Relaxed surfaces of In7AlSb8 (F-43m)

Miller indices refer to the conventional cell with roughly a = 13.2 Å. A slab's termination, or an adsorbate's site, needn't be the most stable one. Unless it was free, the lattice is the bulk crystal's, which may come from another functional.

A (110) slab (3 Al, 21 In and 24 Sb atoms), relaxed in r2SCAN+rVV10 with the first 16 atoms held:
48
Lattice="9.0407 0 0 0 12.7854 0 0 0 25.7189" pbc="T T F"
Al 4.52 0 11.69
Sb 2.259 4.794 11.69
Sb 6.781 4.794 11.69
In 0 6.404 11.69
In 4.52 6.393 11.69
Sb 2.338 11.242 11.69
Sb 6.702 11.242 11.69
In 0 12.774 11.69
Sb 4.52 1.543 13.872
Sb 0 1.599 13.95
In 2.252 9.589 13.942
In 6.789 9.589 13.942
In 2.268 3.196 13.959
In 6.772 3.196 13.959
Sb 0 7.936 14.029
Sb 4.52 7.991 13.951
Sb 2.266 10.937 6.703
Sb 6.775 10.937 6.703
Sb 2.149 4.66 6.821
Sb 6.892 4.66 6.821
In 0 12.331 7.534
In 4.52 5.961 7.584
In 4.52 12.324 7.583
Al 0 5.953 7.704
In 2.265 3.269 9.299
In 6.775 3.269 9.299
In 2.26 9.711 9.274
In 6.781 9.711 9.274
Sb 0 1.612 9.398
Sb 0 8.012 9.368
Sb 4.52 8.052 9.42
Sb 4.52 1.569 9.508
Sb 2.189 4.9 16.202
Sb 6.852 4.9 16.202
Sb 2.26 11.224 16.242
Sb 6.78 11.224 16.242
In 4.52 0.113 16.341
Al 0 6.447 16.284
In 0 0.111 16.379
In 4.52 6.497 16.373
In 2.263 9.086 18.023
In 6.777 9.086 18.023
In 2.229 2.813 18.051
In 6.812 2.813 18.051
Sb 0 7.593 18.699
Sb 0 1.385 18.923
Sb 4.52 1.441 18.854
Sb 4.52 7.732 18.94

A (100) slab (2 Al, 14 In and 16 Sb atoms), relaxed in r2SCAN+rVV10:
32
Lattice="9.0407 0 0 0 9.0407 0 0 0 27.1254" pbc="T T F"
Sb 0.394 2.251 8.405
In 6.749 2.339 8.427
In 2.292 6.702 8.427
Sb 8.647 6.79 8.405
Sb 4.077 2.385 8.701
Sb 4.963 6.656 8.701
In 0 0 10.186
In 0 4.52 10.175
In 4.52 0 10.316
Al 4.52 4.52 10.356
Sb 6.82 0.048 11.935
Sb 6.745 4.472 11.861
Sb 2.296 4.569 11.861
Sb 2.221 8.992 11.935
In 2.233 2.283 13.491
In 6.808 6.758 13.491
In 6.803 2.288 13.634
In 2.237 6.753 13.634
Sb 4.472 2.3 15.191
Sb 4.569 6.741 15.191
Sb 0.049 2.224 15.264
Sb 8.992 6.816 15.264
Al 0 0 16.77
In 4.52 0 16.81
In 4.52 4.52 16.939
In 0 4.52 16.951
Sb 6.905 0.443 18.425
Sb 2.136 8.598 18.425
In 2.182 2.228 18.699
Sb 6.771 4.126 18.72
Sb 2.27 4.914 18.72
In 6.859 6.812 18.699

A (210) slab (4 Al, 28 In and 32 Sb atoms), relaxed in r2SCAN+rVV10 with the first 20 atoms held:
64
Lattice="12.7854 0 0 -6.3927 14.2946 0 0 0 25.7767" pbc="T T F"
Sb 4.85 12.126 11.385
Sb 7.936 4.929 11.484
Sb 1.599 5.004 11.459
Sb -1.599 12.151 11.46
In 0 2.859 12.174
Al 6.393 2.859 12.174
In -3.196 9.996 12.169
In 3.196 10.017 12.179
Sb 1.599 0.714 12.889
Sb 7.936 0.789 12.864
Sb 4.794 7.862 12.888
Sb -1.543 7.887 12.963
In 3.196 5.713 13.614
In 9.589 5.723 13.593
In 0.012 12.865 13.603
In 6.381 12.865 13.603
Sb 4.85 3.549 14.244
Sb -1.599 3.574 14.319
Sb 1.543 10.647 14.343
Sb -4.794 10.722 14.318
In 5.861 0.264 7.304
Sb 4.329 11.401 7.324
Sb -2.301 11.671 7.261
Sb 4.927 6.374 8.143
Sb -1.442 6.612 8.189
Sb 2.204 13.244 8.214
In 3.635 8.871 8.367
In -2.832 9.089 8.383
Sb -4.482 13.287 8.412
In 1.412 2.06 8.466
In 0.002 11.642 9.196
Al 6.309 11.562 9.233
In 3.461 4.309 9.438
In 10.048 4.585 9.637
Sb 11.404 2.105 9.775
Sb 5.144 2.068 9.924
Sb 1.442 9.328 10.009
Sb 7.731 9.393 10.022
In 6.248 7.042 10.583
In 9.607 0.015 10.662
In 3.268 0.065 10.724
In -0.102 7.104 10.657
Al 0.065 8.565 15.042
In 6.416 8.576 15.122
In 3.067 1.514 15.175
In 9.449 1.505 15.16
Sb -1.775 13.537 15.742
Sb 4.571 13.513 15.748
Sb 1.768 6.594 15.925
Sb 8.244 6.497 15.994
In 6.782 4.067 16.262
In 0.272 4.182 16.358
In 3.106 11.195 16.636
In -3.269 11.277 16.605
In 4.627 6.571 17.245
Sb -1.134 9.481 17.309
Al -6.116 13.919 17.251
In -1.77 6.45 17.357
In 0.391 13.813 17.454
Sb 1.602 1.966 17.583
Sb 5.307 9.628 17.573
Sb 8.149 2.019 17.656
Sb 0.911 11.225 18.543
Sb 7.329 11.602 18.459

A (110) slab (5 Al, 35 In and 40 Sb atoms), relaxed in r2SCAN+rVV10 with the first 32 atoms held:
80
Lattice="9.0407 0 0 0 12.7854 0 0 0 34.7596" pbc="T T F"
Sb 4.52 1.543 13.872
Sb 0 1.599 13.95
In 2.252 9.589 13.942
In 6.789 9.589 13.942
In 2.268 3.196 13.959
In 6.772 3.196 13.959
Sb 0 7.936 14.029
Sb 4.52 7.991 13.951
In 0 0 16.211
In 4.52 0.012 16.211
Sb 2.182 4.85 16.211
Sb 6.859 4.85 16.211
Al 0 6.393 16.211
In 4.52 6.381 16.211
Sb 2.261 11.187 16.211
Sb 6.78 11.187 16.211
Sb 0 7.936 18.393
Sb 4.52 1.543 18.549
Sb 0 1.599 18.472
In 2.268 3.196 18.463
In 6.772 3.196 18.463
Sb 4.52 7.991 18.47
In 2.252 9.589 18.479
In 6.789 9.589 18.479
Al 4.52 0 20.731
Sb 2.259 4.794 20.731
Sb 6.781 4.794 20.731
In 0 6.404 20.731
In 4.52 6.393 20.731
Sb 2.338 11.242 20.731
Sb 6.702 11.242 20.731
In 0 12.774 20.731
Sb 2.267 10.916 6.632
Sb 6.774 10.916 6.632
Sb 2.147 4.635 6.749
Sb 6.893 4.635 6.749
In 4.52 5.922 7.532
In 0 12.295 7.484
In 4.52 12.289 7.542
Al 0 5.919 7.654
In 2.266 3.222 9.211
In 6.774 3.222 9.211
In 2.257 9.667 9.189
In 6.784 9.667 9.189
Sb 0 1.574 9.347
Sb 0 7.97 9.334
Sb 4.52 8.019 9.361
Sb 4.52 1.531 9.474
Sb 2.262 4.74 11.603
Sb 6.779 4.74 11.603
Sb 2.338 11.198 11.603
Sb 6.702 11.198 11.603
In 0 6.387 11.681
In 4.52 6.393 11.657
In 0 12.769 11.667
Al 4.52 12.771 11.682
Sb 4.52 1.465 22.992
In 2.273 3.155 22.997
In 6.768 3.155 22.997
In 2.268 9.613 23.029
In 6.773 9.613 23.029
Sb 0 1.519 23.107
Sb 0 7.942 23.102
Sb 4.52 7.949 23.092
Sb 2.182 4.861 25.247
Sb 6.859 4.861 25.247
Al 0 6.42 25.334
Sb 2.262 11.187 25.372
Sb 6.779 11.187 25.372
In 4.52 0.072 25.489
In 4.52 6.43 25.494
In 0 0.062 25.553
In 2.221 2.806 27.129
In 6.82 2.806 27.129
In 2.267 9.019 27.121
In 6.774 9.019 27.121
Sb 0 7.522 27.773
Sb 4.52 1.459 27.964
Sb 0 1.398 28.06
Sb 4.52 7.671 28.057
